Relaxed structures: Fm-3m NaCl(100) on Fd-3m Si(111)

5 cells of NaCl(100) on 6 of Si(111), with [011] along [10-1]; the film is strained by +1.7% and −2.2% in the plane and +0.3% along its normal. The learned potential PET-MAD placed the film on the substrate, for up to three pairs of terminations. DFT then relaxed up to 6 Å on each side of the interface, with the rest of the substrate held and the rest of the film rigid, and the same atoms of each slab alone.

The interface (35 Cl, 6 H, 35 Na and 96 Si atoms), relaxed in r2SCAN+rVV10:
172
Lattice="3.8403 0 0 0 19.9548 0 0 0 57.6" pbc="T T F"
H 0.012 0.006 6.692
H 1.932 3.332 6.692
H 0.012 6.657 6.692
H 1.932 9.983 6.692
H 0.012 13.309 6.692
H 1.932 16.635 6.692
Si 0.009 0.004 8.186
Si 1.929 3.33 8.186
Si 0.009 6.655 8.186
Si 1.929 9.981 8.186
Si 0.009 13.307 8.186
Si 1.929 16.633 8.186
Si 1.928 1.111 8.942
Si 0.008 4.437 8.942
Si 1.928 7.763 8.942
Si 0.008 11.088 8.942
Si 1.928 14.414 8.942
Si 0.008 17.74 8.942
Si 1.929 1.112 11.291
Si 0.009 4.438 11.291
Si 1.929 7.764 11.291
Si 0.009 11.09 11.291
Si 1.929 14.415 11.291
Si 0.009 17.741 11.291
Si 0.01 2.22 12.071
Si 1.93 5.546 12.071
Si 0.01 8.872 12.071
Si 1.93 12.198 12.071
Si 0.01 15.523 12.071
Si 1.93 18.849 12.071
Si 0 2.217 14.417
Si 1.92 5.543 14.417
Si 0 8.869 14.417
Si 1.92 12.195 14.417
Si 0 15.52 14.417
Si 1.92 18.846 14.417
Si 0 0 15.201
Si 1.92 3.326 15.201
Si 0 6.652 15.201
Si 1.92 9.977 15.201
Si 0 13.303 15.201
Si 1.92 16.629 15.201
Si 0 0 17.553
Si 1.92 3.326 17.553
Si 0 6.652 17.553
Si 1.92 9.977 17.553
Si 0 13.303 17.553
Si 1.92 16.629 17.553
Si 1.92 1.109 18.337
Si 0 4.434 18.337
Si 1.92 7.76 18.337
Si 0 11.086 18.337
Si 1.92 14.412 18.337
Si 0 17.738 18.337
Si 1.92 1.109 20.689
Si 0 4.434 20.689
Si 1.92 7.76 20.689
Si 0 11.086 20.689
Si 1.92 14.412 20.689
Si 0 17.738 20.689
Si 0 2.217 21.473
Si 1.92 5.543 21.473
Si 0 8.869 21.473
Si 1.92 12.195 21.473
Si 0 15.52 21.473
Si 1.92 18.846 21.473
Si 0 2.217 23.824
Si 1.92 5.543 23.824
Si 0 8.869 23.824
Si 1.92 12.195 23.824
Si 0 15.52 23.824
Si 1.92 18.846 23.824
Si 0 0 24.608
Si 1.92 3.326 24.608
Si 0 6.652 24.608
Si 1.92 9.977 24.608
Si 0 13.303 24.608
Si 1.92 16.629 24.608
Si 1.917 16.619 26.948
Si 1.917 3.328 26.966
Si 3.838 6.648 26.964
Si 1.917 9.993 26.958
Si 3.838 13.291 26.986
Si 3.838 19.935 26.967
Si 1.918 1.111 27.737
Si 1.917 7.778 27.723
Si 3.837 17.714 27.725
Si 3.837 4.42 27.76
Si 3.837 11.068 27.785
Si 1.917 14.418 27.776
Si 3.835 4.59 30.141
Si 1.915 7.68 30.076
Si 3.835 11.19 30.149
Si 3.835 17.849 30.054
Si 1.915 1.006 30.163
Si 1.915 14.33 30.165
Si 3.835 2.3 30.42
Si 3.835 8.89 30.698
Si 3.834 15.6 30.714
Si 1.915 18.784 31.048
Si 1.915 5.564 31.085
Si 1.914 12.169 31.106
Cl 3.833 8.636 32.986
Cl 3.832 15.791 33.022
Na 1.91 10.528 33.733
Na 1.91 13.839 33.708
Na 1.899 18.356 33.921
Na 1.899 5.88 33.953
Na 1.9 2.135 34.126
Cl 3.821 0.241 34.264
Cl 3.82 4.036 34.273
Cl 3.829 12.189 34.476
Cl 1.901 6.237 36.797
Cl 1.901 18.028 36.796
Na 3.821 0.169 36.941
Na 3.821 4.126 36.947
Cl 1.902 10.079 36.908
Cl 1.902 14.199 36.931
Cl 1.9 2.15 37.024
Na 3.822 8.184 37.026
Na 3.822 12.144 37.041
Na 3.822 16.089 37.03
Cl 3.821 0.161 39.741
Na 1.901 2.156 39.741
Cl 3.821 4.152 39.741
Na 1.901 6.147 39.741
Cl 3.821 8.143 39.741
Na 1.901 10.138 39.741
Cl 3.821 12.134 39.741
Na 1.901 14.129 39.741
Cl 3.821 16.125 39.741
Na 1.901 18.12 39.741
Na 3.821 0.161 42.526
Cl 1.901 2.156 42.526
Na 3.821 4.152 42.526
Cl 1.901 6.147 42.526
Na 3.821 8.143 42.526
Cl 1.901 10.138 42.526
Na 3.821 12.134 42.526
Cl 1.901 14.129 42.526
Na 3.821 16.125 42.526
Cl 1.901 18.12 42.526
Cl 3.821 0.161 45.311
Na 1.901 2.156 45.311
Cl 3.821 4.152 45.311
Na 1.901 6.147 45.311
Cl 3.821 8.143 45.311
Na 1.901 10.138 45.311
Cl 3.821 12.134 45.311
Na 1.901 14.129 45.311
Cl 3.821 16.125 45.311
Na 1.901 18.12 45.311
Na 3.833 0.165 48.112
Cl 1.905 2.155 48.082
Na 3.833 4.156 48.112
Cl 1.905 6.146 48.082
Na 3.833 8.147 48.112
Cl 1.905 10.137 48.082
Na 3.833 12.138 48.112
Cl 1.905 14.128 48.082
Na 3.833 16.129 48.112
Cl 1.905 18.119 48.082
Na 1.905 2.154 50.823
Na 1.905 6.145 50.823
Na 1.905 10.136 50.823
Na 1.905 14.127 50.823
Na 1.905 18.118 50.823
Cl 3.825 0.157 50.931
Cl 3.825 4.148 50.931
Cl 3.825 8.139 50.931
Cl 3.825 12.13 50.931
Cl 3.825 16.121 50.931

The strained slab of Fm-3m NaCl(100) alone (35 Cl and 35 Na atoms), relaxed in r2SCAN+rVV10:
70
Lattice="3.8403 0 0 0 19.9548 0 0 0 30.24" pbc="T T F"
Cl 3.824 0.152 6.719
Cl 3.825 4.143 6.719
Cl 3.825 8.134 6.721
Cl 3.821 12.126 6.72
Cl 3.821 16.117 6.719
Na 1.906 2.151 6.828
Na 1.905 6.142 6.829
Na 1.906 10.128 6.83
Na 1.902 14.122 6.827
Na 1.904 18.111 6.829
Na 3.816 0.154 9.523
Na 3.82 4.145 9.526
Na 3.818 8.135 9.527
Na 3.815 12.124 9.525
Na 3.812 16.118 9.529
Cl 1.898 2.149 9.562
Cl 1.899 6.139 9.561
Cl 1.896 10.13 9.561
Cl 1.894 14.123 9.563
Cl 1.895 18.114 9.563
Cl 3.817 0.158 12.332
Na 1.897 2.153 12.332
Cl 3.817 4.149 12.332
Na 1.897 6.144 12.332
Cl 3.817 8.14 12.332
Na 1.897 10.135 12.332
Cl 3.817 12.13 12.332
Na 1.897 14.126 12.332
Cl 3.817 16.122 12.332
Na 1.897 18.117 12.332
Na 3.817 0.158 15.117
Cl 1.897 2.153 15.117
Na 3.817 4.149 15.117
Cl 1.897 6.144 15.117
Na 3.817 8.14 15.117
Cl 1.897 10.135 15.117
Na 3.817 12.13 15.117
Cl 1.897 14.126 15.117
Na 3.817 16.122 15.117
Cl 1.897 18.117 15.117
Cl 3.817 0.158 17.901
Na 1.897 2.153 17.901
Cl 3.817 4.149 17.901
Na 1.897 6.144 17.901
Cl 3.817 8.14 17.901
Na 1.897 10.135 17.901
Cl 3.817 12.13 17.901
Na 1.897 14.126 17.901
Cl 3.817 16.122 17.901
Na 1.897 18.117 17.901
Na 3.828 0.162 20.703
Cl 1.9 2.152 20.672
Na 3.828 4.153 20.703
Cl 1.9 6.143 20.672
Na 3.828 8.143 20.703
Cl 1.9 10.134 20.672
Na 3.828 12.134 20.703
Cl 1.9 14.125 20.672
Na 3.828 16.125 20.703
Cl 1.9 18.116 20.672
Na 1.901 2.151 23.414
Na 1.901 6.142 23.414
Na 1.901 10.133 23.414
Na 1.901 14.124 23.414
Na 1.901 18.115 23.414
Cl 3.82 0.154 23.521
Cl 3.82 4.145 23.521
Cl 3.82 8.136 23.521
Cl 3.82 12.127 23.521
Cl 3.82 16.118 23.521
